Relaxed crystal structures

CdZrO3 (R-3), relaxed in r2SCAN+rVV10:
{"group": "R-3", "cell": {"a": 5.545, "c": 14.812}, "sites": [["Cd", "6c", 0, 0, 0.3639], ["Zr", "6c", 0, 0, 0.1478], ["O", "18f", 0.3108, 0.0276, 0.244]]}

ZrSnO4 (Pmn21), relaxed in r2SCAN+rVV10:
{"group": "Pmn2_1", "cell": {"a": 3.225, "b": 9.609, "c": 4.806}, "sites": [["Sn", "2a", 0, 0.8782, 0], ["Zr", "2a", 0, 0.3722, 0.0021], ["O", "2a", 0, 0.025, 0.3089], ["O", "2a", 0, 0.7262, 0.7011], ["O", "2a", 0, 0.5304, 0.3079], ["O", "2a", 0, 0.2188, 0.6923]]}

CdZrO3 (R3c), relaxed in r2SCAN+rVV10:
{"group": "R3c", "cell": {"a": 5.558, "c": 14.444}, "sites": [["Cd", "6a", 0, 0, 0.285], ["Zr", "6a", 0, 0, 0.0107], ["O", "18b", 0.0613, 0.3472, 0.0813]]}

CdZrO3 (R3c), relaxed in r2SCAN:
{"group": "R3c", "cell": {"a": 5.567, "c": 14.518}, "sites": [["Cd", "6a", 0, 0, 0.285], ["Zr", "6a", 0, 0, 0.0099], ["O", "18b", 0.0615, 0.3468, 0.0806]]}

Zn2ZrO4 (R-3m), relaxed in r2SCAN+rVV10:
{"group": "R-3m", "cell": {"a": 3.43, "c": 23.541}, "sites": [["Zr", "3a", 0, 0, 0], ["Zn", "6c", 0, 0, 0.2107], ["O", "6c", 0, 0, 0.2992], ["O", "6c", 0, 0, 0.1176]]}

ZrSnO4 (Pmmm), relaxed in r2SCAN+rVV10:
{"group": "Pmmm", "cell": {"a": 6.81, "b": 6.798, "c": 3.221}, "sites": [["Sn", "1a", 0, 0, 0], ["Sn", "1g", 0, 0.5, 0.5], ["Zr", "1f", 0.5, 0.5, 0], ["Zr", "1d", 0.5, 0, 0.5], ["O", "2i", 0.3027, 0, 0], ["O", "2k", 0.1918, 0.5, 0], ["O", "2n", 0, 0.1944, 0.5], ["O", "2p", 0.5, 0.306, 0.5]]}
